Relaxed structures: P63/mmc Co(10-11) on I4/m Hf5Te4(110)

5 cells of Co(10-11) on 2 of Hf5Te4(110), with [1-543] along [001]; the film is strained by +4.3% and −2.5% in the plane and −1.0% along its normal. The learned potential PET-MAD placed the film on the substrate, for up to three pairs of terminations. DFT then relaxed up to 6 Å on each side of the interface, with the rest of the substrate held and the rest of the film rigid, and the same atoms of each slab alone.

The interface (Co70Hf20Te16), relaxed in r2SCAN+rVV10:
106
Lattice="-7.5469 0 0 1.8867 -7.5406 0 0 0 40.32" pbc="T T F"
Te -3.775 -1.701 7.162
Te -0.001 -1.701 7.162
Hf -3.777 -7.111 7.581
Hf -0.004 -7.111 7.581
Te -5.661 -4.979 7.881
Te -1.887 -4.979 7.881
Hf -5.66 -2.447 9.265
Hf -1.887 -2.447 9.265
Hf -3.777 -0.007 9.774
Hf -0.004 -0.007 9.774
Hf -3.773 -5.115 10.133
Hf 0 -5.115 10.133
Te -3.773 -2.537 11.485
Te 0 -2.537 11.485
Hf -5.66 -0.436 12.152
Hf -1.887 -0.436 12.152
Te -5.66 -5.779 12.261
Te -1.887 -5.779 12.261
Te -5.66 -1.761 14.728
Te -1.887 -1.761 14.728
Hf -5.66 -7.104 14.837
Hf -1.887 -7.104 14.837
Te -3.765 -4.997 15.405
Te -0.004 -4.999 15.434
Hf -3.755 -2.463 16.795
Hf -0.004 -2.454 16.811
Hf -5.624 -0.017 17.236
Hf -1.907 -0.016 17.239
Hf -5.632 -5.132 17.563
Hf -1.901 -5.125 17.597
Te -5.631 -2.594 18.947
Te -1.897 -2.583 18.999
Te -3.798 -5.788 19.746
Te 0.036 -5.725 19.675
Hf 0.021 -0.481 19.676
Hf -3.754 -0.481 19.806
Co 0.107 -7.377 21.743
Co -1.828 -5.795 21.726
Co -5.656 -2.757 21.651
Co -3.752 -4.204 21.837
Co -1.392 -3.191 22.038
Co -3.274 -1.781 22.043
Co 0.1 -1.295 21.981
Co -5.247 -0.237 22.009
Co -5.192 -6.287 22.071
Co 0.483 -4.743 22.055
Co -1.555 -7.421 23.543
Co -3.402 -5.902 23.645
Co -5.303 -4.406 23.627
Co 0.353 -2.943 23.684
Co -1.55 -1.375 23.687
Co -4.947 -1.887 23.785
Co 0.746 -6.387 23.897
Co -1.156 -4.872 23.858
Co -3.023 -3.382 23.919
Co -6.805 -0.327 23.979
Co -3.103 -7.521 25.481
Co -5.006 -5.996 25.503
Co 0.634 -4.521 25.495
Co -1.243 -3.002 25.513
Co -3.154 -1.492 25.477
Co -0.849 -6.475 25.763
Co -2.734 -4.97 25.795
Co -4.622 -3.452 25.781
Co -6.496 -1.946 25.787
Co -0.858 -0.445 25.812
Co 0.958 -6.078 27.362
Co -0.929 -4.57 27.362
Co -2.816 -3.062 27.362
Co -4.702 -1.554 27.362
Co -6.589 -0.046 27.362
Co -2.448 -6.595 27.672
Co -4.335 -5.086 27.672
Co -6.222 -3.578 27.672
Co -0.562 -2.07 27.672
Co -2.448 -0.562 27.672
Co -0.613 -6.16 29.227
Co -2.499 -4.652 29.227
Co -4.386 -3.144 29.227
Co -6.273 -1.635 29.227
Co -0.613 -0.127 29.227
Co -4.019 -6.676 29.538
Co -5.906 -5.168 29.538
Co -0.245 -3.66 29.538
Co -2.132 -2.152 29.538
Co -4.019 -0.644 29.538
Co -2.183 -6.241 31.092
Co -4.07 -4.733 31.092
Co -5.957 -3.225 31.092
Co -0.296 -1.717 31.092
Co -2.183 -0.209 31.092
Co -5.589 -6.758 31.403
Co 0.071 -5.25 31.403
Co -1.816 -3.741 31.403
Co -3.703 -2.233 31.403
Co -5.589 -0.725 31.403
Co -3.754 -6.323 32.958
Co -5.641 -4.815 32.958
Co 0.02 -3.307 32.958
Co -1.867 -1.798 32.958
Co -3.754 -0.29 32.958
Co 0.387 -6.839 33.269
Co -1.5 -5.331 33.269
Co -3.387 -3.823 33.269
Co -5.273 -2.315 33.269
Co -7.16 -0.807 33.269

The strained slab of P63/mmc Co(10-11) alone (Co70), relaxed in r2SCAN+rVV10:
70
Lattice="-7.5469 0 0 1.8867 -7.5406 0 0 0 25.6" pbc="T T F"
Co 0.07 -7.334 7.086
Co -1.816 -5.826 7.086
Co -3.703 -4.318 7.086
Co -5.59 -2.81 7.086
Co 0.07 -1.302 7.086
Co -5.137 -6.275 7.308
Co 0.523 -4.767 7.308
Co -1.363 -3.259 7.308
Co -3.25 -1.751 7.308
Co -5.137 -0.243 7.308
Co -1.503 -7.467 8.915
Co -3.39 -5.959 8.915
Co -5.277 -4.45 8.915
Co 0.384 -2.942 8.915
Co -1.503 -1.434 8.915
Co 0.775 -6.406 9.16
Co -1.112 -4.898 9.16
Co -2.998 -3.39 9.16
Co -4.885 -1.882 9.16
Co -6.772 -0.374 9.16
Co -4.977 -6.037 10.775
Co 0.684 -4.529 10.775
Co -1.203 -3.021 10.775
Co -3.09 -1.513 10.775
Co -4.977 -0.005 10.775
Co -0.805 -6.49 11.07
Co -2.692 -4.982 11.07
Co -4.579 -3.474 11.07
Co -6.466 -1.966 11.07
Co -0.805 -0.457 11.07
Co 1.013 -6.085 12.645
Co -0.874 -4.576 12.645
Co -2.761 -3.068 12.645
Co -4.648 -1.56 12.645
Co -6.534 -0.052 12.645
Co -2.394 -6.601 12.956
Co -4.28 -5.093 12.956
Co -6.167 -3.584 12.956
Co -0.507 -2.076 12.956
Co -2.394 -0.568 12.956
Co -0.558 -6.166 14.51
Co -2.445 -4.658 14.51
Co -4.332 -3.15 14.51
Co -6.218 -1.642 14.51
Co -0.558 -0.134 14.51
Co -3.964 -6.682 14.821
Co -5.851 -5.174 14.821
Co -0.191 -3.666 14.821
Co -2.078 -2.158 14.821
Co -3.964 -0.65 14.821
Co -2.129 -6.248 16.375
Co -4.015 -4.739 16.375
Co -5.902 -3.231 16.375
Co -0.242 -1.723 16.375
Co -2.129 -0.215 16.375
Co -5.535 -6.764 16.686
Co 0.125 -5.256 16.686
Co -1.762 -3.748 16.686
Co -3.648 -2.24 16.686
Co -5.535 -0.731 16.686
Co -3.699 -6.329 18.241
Co -5.586 -4.821 18.241
Co 0.074 -3.313 18.241
Co -1.812 -1.805 18.241
Co -3.699 -0.297 18.241
Co 0.441 -6.845 18.552
Co -1.445 -5.337 18.552
Co -3.332 -3.829 18.552
Co -5.219 -2.321 18.552
Co -7.106 -0.813 18.552
